Relaxed surfaces of Ca2Mn3O8 (C2/m)

Miller indices refer to the conventional cell with roughly a = 11.0 Å, b = 5.9 Å, c = 4.9 Å, beta = 109.7°. A slab's termination, or an adsorbate's site, needn't be the most stable one. Unless it was free, the lattice is the bulk crystal's, which may come from another functional.

A (31-1) slab with H added as an adsorbate (6 Ca, 1 H, 9 Mn and 24 O atoms, net moment 28 μB), relaxed in r2SCAN+U with the first 13 atoms held:
40
Lattice="6.7105 0 0 0.2596 7.6502 0 0 0 23.0098" pbc="T T F"
O 0.475 5.202 6.342
O 4.471 4.513 6.366
O 4.199 7.213 6.745
Mn 5.633 5.891 6.83
Ca 2.045 6.644 7.254
O 6.55 7.533 7.319
Ca 1.134 3.352 7.403
Mn 4.832 0.926 7.53
O 3.239 2.14 7.666
O 5.758 2.541 7.83
Mn 4.305 3.785 7.992
O 2.72 4.771 8.405
O 5.511 5.13 8.465
O 1.856 0.168 9.258
O 4.571 0.673 9.284
Mn 2.94 1.62 9.578
O 1.549 2.86 9.697
O 4.028 3.229 9.926
Ca 6.155 2.237 10.205
Mn 2.564 4.385 10.246
Ca 5.632 6.442 10.277
O 1.043 5.491 10.589
O 3.496 5.93 10.835
Mn 2.035 7.152 11.003
O 0.125 0.389 11.301
O 2.871 0.974 11.335
O 6.31 3.507 12.081
O 2.381 3.946 12.082
Mn 0.82 4.914 12.453
O 5.983 5.993 12.599
O 1.795 6.526 12.86
Mn 6.618 7.64 13.134
Ca 3.863 5.461 13.173
Ca 2.695 2.046 13.325
Mn 6.167 3.019 13.795
O 0.438 1.495 13.948
O 4.55 0.208 13.996
O 4.487 3.373 14.09
O 0.8 4.147 14.153
H 4.685 0.509 14.902

A (31-1) slab with H added as an adsorbate (6 Ca, 1 H, 9 Mn and 24 O atoms, net moment 28 μB), relaxed in r2SCAN+U with the first 13 atoms held:
40
Lattice="6.7105 0 0 0.2596 7.6502 0 0 0 23.0098" pbc="T T F"
O 0.475 5.202 6.342
O 4.471 4.513 6.366
O 4.199 7.213 6.745
Mn 5.633 5.891 6.83
Ca 2.045 6.644 7.254
O 6.55 7.533 7.319
Ca 1.134 3.352 7.403
Mn 4.832 0.926 7.53
O 3.239 2.14 7.666
O 5.758 2.541 7.83
Mn 4.305 3.785 7.992
O 2.72 4.771 8.405
O 5.511 5.13 8.465
O 1.899 0.17 9.211
O 4.593 0.695 9.289
Mn 2.951 1.634 9.564
O 1.528 2.856 9.699
O 4.009 3.236 9.942
Mn 2.515 4.39 10.239
Ca 6.116 2.321 10.265
Ca 5.66 6.469 10.263
O 1.081 5.576 10.426
O 3.53 5.905 10.812
Mn 2.107 7.124 10.918
O 0.185 0.412 11.235
O 2.903 0.955 11.283
O 2.306 3.975 12.128
O 6.218 3.55 12.197
Mn 0.743 4.968 12.571
O 5.991 6.191 12.751
O 1.816 6.621 12.837
Mn 6.674 0.147 12.984
Ca 3.91 5.343 13.066
Ca 2.967 2.07 13.241
O 5.176 1.163 13.254
O 0.822 1.516 13.787
Mn 6.025 2.749 13.784
O 4.503 3.499 14.268
O 0.481 4.041 14.586
H 6.686 4.667 15.117

A (31-1) slab with H added as an adsorbate (6 Ca, 1 H, 9 Mn and 24 O atoms, net moment 28 μB), relaxed in r2SCAN+U with the first 13 atoms held:
40
Lattice="6.7105 0 0 0.2596 7.6502 0 0 0 23.0098" pbc="T T F"
O 0.475 5.202 6.342
O 4.471 4.513 6.366
O 4.199 7.213 6.745
Mn 5.633 5.891 6.83
Ca 2.045 6.644 7.254
O 6.55 7.533 7.319
Ca 1.134 3.352 7.403
Mn 4.832 0.926 7.53
O 3.239 2.14 7.666
O 5.758 2.541 7.83
Mn 4.305 3.785 7.992
O 2.72 4.771 8.405
O 5.511 5.13 8.465
O 1.904 0.137 9.221
O 4.583 0.676 9.279
Mn 2.951 1.615 9.559
O 1.545 2.842 9.692
O 4.014 3.217 9.942
Ca 6.15 2.237 10.205
Mn 2.539 4.372 10.255
Ca 5.647 6.47 10.299
O 1.03 5.479 10.605
O 3.509 5.884 10.827
Mn 2.047 7.141 10.944
O 0.211 0.403 11.207
O 2.905 0.931 11.295
O 6.287 3.495 12.101
O 2.339 3.941 12.125
Mn 0.751 4.907 12.521
O 5.977 6.106 12.697
O 1.788 6.538 12.887
Ca 3.867 5.424 13.085
Mn 6.666 0.015 13.176
Ca 3.099 2.077 13.209
O 5.249 1.187 13.499
Mn 6.086 2.878 13.764
O 1.027 1.417 14.131
O 4.562 3.582 14.197
O 0.58 4.194 14.191
H 0.998 1.28 15.085

A (31-1) slab with H added as an adsorbate (6 Ca, 1 H, 9 Mn and 24 O atoms, net moment 28 μB), relaxed in r2SCAN+U with the first 13 atoms held:
40
Lattice="6.7105 0 0 0.2596 7.6502 0 0 0 23.0098" pbc="T T F"
O 0.475 5.202 6.342
O 4.471 4.513 6.366
O 4.199 7.213 6.745
Mn 5.633 5.891 6.83
Ca 2.045 6.644 7.254
O 6.55 7.533 7.319
Ca 1.134 3.352 7.403
Mn 4.832 0.926 7.53
O 3.239 2.14 7.666
O 5.758 2.541 7.83
Mn 4.305 3.785 7.992
O 2.72 4.771 8.405
O 5.511 5.13 8.465
O 1.892 0.144 9.23
O 4.591 0.679 9.283
Mn 2.951 1.615 9.556
O 1.539 2.843 9.689
O 4.001 3.221 9.931
Mn 2.537 4.357 10.249
Ca 6.129 2.314 10.261
Ca 5.647 6.455 10.293
O 1.054 5.526 10.6
O 3.527 5.889 10.81
Mn 2.127 7.133 10.965
O 0.211 0.415 11.256
O 2.931 0.949 11.285
O 6.244 3.738 11.963
O 2.316 3.944 12.103
Mn 0.739 4.948 12.43
O 6.051 6.193 12.735
O 1.859 6.618 12.84
Mn 0.009 0.148 13.017
Ca 3.954 5.321 13.076
Ca 3.032 2.057 13.288
O 5.205 1.093 13.351
O 0.884 1.501 13.829
Mn 6.077 2.714 13.86
O 4.51 3.531 14.231
O 0.637 4.268 14.244
H 6.872 4.918 14.775

A (31-1) slab with H added as an adsorbate (6 Ca, 1 H, 9 Mn and 24 O atoms, net moment 28 μB), relaxed in r2SCAN+U with the first 13 atoms held:
40
Lattice="6.7105 0 0 0.2596 7.6502 0 0 0 23.0098" pbc="T T F"
O 0.475 5.202 6.342
O 4.471 4.513 6.366
O 4.199 7.213 6.745
Mn 5.633 5.891 6.83
Ca 2.045 6.644 7.254
O 6.55 7.533 7.319
Ca 1.134 3.352 7.403
Mn 4.832 0.926 7.53
O 3.239 2.14 7.666
O 5.758 2.541 7.83
Mn 4.305 3.785 7.992
O 2.72 4.771 8.405
O 5.511 5.13 8.465
O 1.894 0.149 9.228
O 4.596 0.686 9.286
Mn 2.954 1.619 9.556
O 1.535 2.844 9.698
O 4.002 3.222 9.928
Mn 2.529 4.368 10.247
Ca 6.119 2.333 10.281
Ca 5.679 6.462 10.28
O 1.069 5.538 10.578
O 3.541 5.896 10.796
Mn 2.125 7.122 10.953
O 0.23 0.431 11.269
O 2.94 0.943 11.285
O 6.153 3.75 12.029
O 2.344 3.944 12.098
Mn 0.734 4.935 12.525
O 6.04 6.233 12.736
O 1.871 6.607 12.843
Mn 0.031 0.144 13.028
Ca 3.952 5.374 13.012
Ca 3.043 2.061 13.227
O 5.29 1.211 13.333
Mn 6.296 2.773 13.829
O 0.969 1.457 13.893
O 0.684 4.228 14.177
O 4.491 3.591 14.419
H 4.46 3.731 15.368

A (31-1) slab (6 Ca, 9 Mn and 24 O atoms, net moment 27 μB), relaxed in r2SCAN+U with the first 13 atoms held:
39
Lattice="6.7105 0 0 0.2596 7.6502 0 0 0 23.0098" pbc="T T F"
O 0.475 5.202 6.342
O 4.471 4.513 6.366
O 4.199 7.213 6.745
Mn 5.633 5.891 6.83
Ca 2.045 6.644 7.254
O 6.55 7.533 7.319
Ca 1.134 3.352 7.403
Mn 4.832 0.926 7.53
O 3.239 2.14 7.666
O 5.758 2.541 7.83
Mn 4.305 3.785 7.992
O 2.72 4.771 8.405
O 5.511 5.13 8.465
O 1.897 0.148 9.226
O 4.59 0.681 9.284
Mn 2.95 1.622 9.563
O 1.538 2.847 9.7
O 4.011 3.225 9.934
Ca 6.122 2.285 10.231
Mn 2.536 4.373 10.257
Ca 5.659 6.461 10.284
O 1.06 5.522 10.579
O 3.533 5.899 10.814
Mn 2.121 7.125 10.952
O 0.222 0.415 11.23
O 2.915 0.949 11.288
O 6.269 3.618 12.049
O 2.351 3.976 12.109
Mn 0.766 4.962 12.522
O 6.023 6.206 12.684
O 1.832 6.606 12.849
Mn 6.69 0.17 12.984
Ca 3.937 5.395 13.114
O 5.232 1.213 13.192
Ca 3.025 2.102 13.262
Mn 6.147 2.856 13.684
O 0.871 1.534 13.77
O 0.599 4.233 14.148
O 4.595 3.544 14.172
